Relaxed structures from a DFT study of the reaction H* + H* → H2(g) (recombinative desorption) at the two atoms of one dimer (Si-H and Si-H) on H-covered Si0.25Ge0.75(001)-2×1

They can include metastable forms and reference structures, such as a clean host or a free molecule. Learned potentials proposed many of the starting structures, and made any amorphous part.

A slab (Ge83H48Si29), relaxed in r2SCAN+rVV10 with the first 64 atoms held:
160
Lattice="15.8444 0 0 0 15.8444 0 0 0 25" pbc="T T F"
H 1.981 0.81 6
H 5.942 0.81 6
H 9.903 0.81 6
H 13.864 0.81 6
H 1.981 3.152 6
H 5.942 3.152 6
H 9.903 3.152 6
H 13.864 3.152 6
H 1.981 4.771 6
H 5.942 4.809 6.032
H 9.903 4.771 6
H 13.864 4.771 6
H 1.981 7.113 6
H 5.942 7.075 6.032
H 9.903 7.113 6
H 13.864 7.113 6
H 1.981 8.732 6
H 5.942 8.732 6
H 9.903 8.732 6
H 13.864 8.77 6.032
H 13.864 11.036 6.032
H 1.981 11.074 6
H 5.942 11.074 6
H 9.903 11.074 6
H 1.981 12.731 6.032
H 5.942 12.731 6.032
H 9.903 12.693 6
H 13.864 12.693 6
H 1.981 14.997 6.032
H 5.942 14.997 6.032
H 9.903 15.035 6
H 13.864 15.035 6
Ge 1.981 1.981 7
Ge 5.942 1.981 7
Ge 9.903 1.981 7
Ge 13.864 1.981 7
Ge 1.981 5.942 7
Si 5.942 5.942 7
Ge 9.903 5.942 7
Ge 13.864 5.942 7
Ge 1.981 9.903 7
Ge 5.942 9.903 7
Ge 9.903 9.903 7
Si 13.864 9.903 7
Si 1.981 13.864 7
Si 5.942 13.864 7
Ge 9.903 13.864 7
Ge 13.864 13.864 7
Ge 0 1.981 8.401
Ge 3.961 1.981 8.401
Si 7.922 1.981 8.401
Ge 11.883 1.981 8.401
Ge 0 5.942 8.401
Si 3.961 5.942 8.401
Ge 7.922 5.942 8.401
Ge 11.883 5.942 8.401
Ge 0 9.903 8.401
Ge 3.961 9.903 8.401
Ge 7.922 9.903 8.401
Si 11.883 9.903 8.401
Ge 0 13.864 8.401
Ge 3.961 13.864 8.401
Si 7.922 13.864 8.401
Ge 11.883 13.864 8.401
Si 7.89 0 9.72
Si 11.916 11.858 9.742
Ge 3.959 0 9.816
Ge 11.94 0 9.825
Si 15.813 0.003 9.792
Ge 7.885 3.935 9.788
Ge 3.997 3.992 9.783
Ge 11.92 3.962 9.818
Ge 15.804 3.961 9.812
Ge 0.004 7.923 9.821
Ge 3.965 7.894 9.794
Ge 7.894 7.922 9.812
Ge 11.92 7.948 9.786
Ge 3.952 11.879 9.82
Ge 7.9 11.909 9.788
Si 15.839 11.88 9.774
Ge 1.985 3.974 11.119
Ge 9.893 3.96 11.128
Si 1.992 7.951 11.125
Ge 9.912 7.956 11.139
Si 1.937 11.857 11.095
Ge 9.947 11.883 11.103
Si 1.936 15.83 11.075
Ge 9.857 15.812 11.083
Si 13.907 0.027 11.249
Ge 13.868 11.886 11.192
Ge 5.976 15.841 11.243
Ge 13.865 3.932 11.328
Ge 5.941 3.963 11.299
Ge 5.931 7.914 11.284
Ge 13.873 7.918 11.285
Ge 5.938 11.892 11.285
Ge 1.98 1.94 12.435
Si 1.98 9.911 12.406
Ge 1.985 13.852 12.406
Si 9.878 13.855 12.434
Ge 9.88 1.955 12.466
Ge 1.972 5.987 12.469
Ge 9.918 5.953 12.493
Si 9.911 9.924 12.455
Si 13.866 1.929 12.693
Ge 5.913 1.965 12.742
Ge 5.953 9.9 12.73
Ge 13.866 9.927 12.707
Ge 5.959 13.875 12.748
Ge 13.863 13.89 12.652
Ge 5.958 5.948 12.764
Ge 13.899 5.944 12.771
Si 3.833 13.879 13.943
Ge 11.745 13.87 13.932
Ge 0.078 1.975 13.974
Si 3.814 1.951 13.97
Ge 11.799 1.954 13.976
Ge 3.845 5.942 14.038
Si 0.141 5.974 14.009
Ge 0.149 9.876 13.959
Ge 3.814 9.914 13.958
Ge 8.077 9.921 13.998
Ge 11.749 9.892 13.985
Ge 0.106 13.856 13.978
Si 8.079 13.854 13.957
Ge 8.021 1.942 14.05
Ge 8.058 5.972 14.072
Ge 11.791 5.971 14.059
Ge 3.208 3.904 15.231
Ge 0.715 3.984 15.221
Si 0.724 7.91 15.214
Si 11.125 7.948 15.247
Ge 0.753 11.872 15.24
Ge 3.24 11.932 15.21
Si 8.664 11.927 15.193
Ge 11.108 11.899 15.227
Ge 3.234 15.83 15.206
Si 8.665 15.778 15.208
Ge 11.112 15.825 15.243
Ge 8.688 3.943 15.307
Ge 11.183 3.939 15.273
Ge 3.167 7.944 15.27
Si 8.721 7.963 15.253
Ge 0.739 15.842 15.251
H 0.169 7.952 16.598
H 11.651 7.994 16.643
H 3.81 11.923 16.637
H 8.121 11.939 16.583
H 8.138 15.722 16.604
H 3.794 15.81 16.638
H 3.735 3.872 16.675
H 11.734 3.891 16.709
H 0.176 3.966 16.661
H 3.702 8.008 16.71
H 8.203 8.004 16.652
H 0.21 11.852 16.679
H 11.658 11.932 16.662
H 0.216 15.832 16.698
H 11.657 15.791 16.681
H 8.177 3.943 16.759
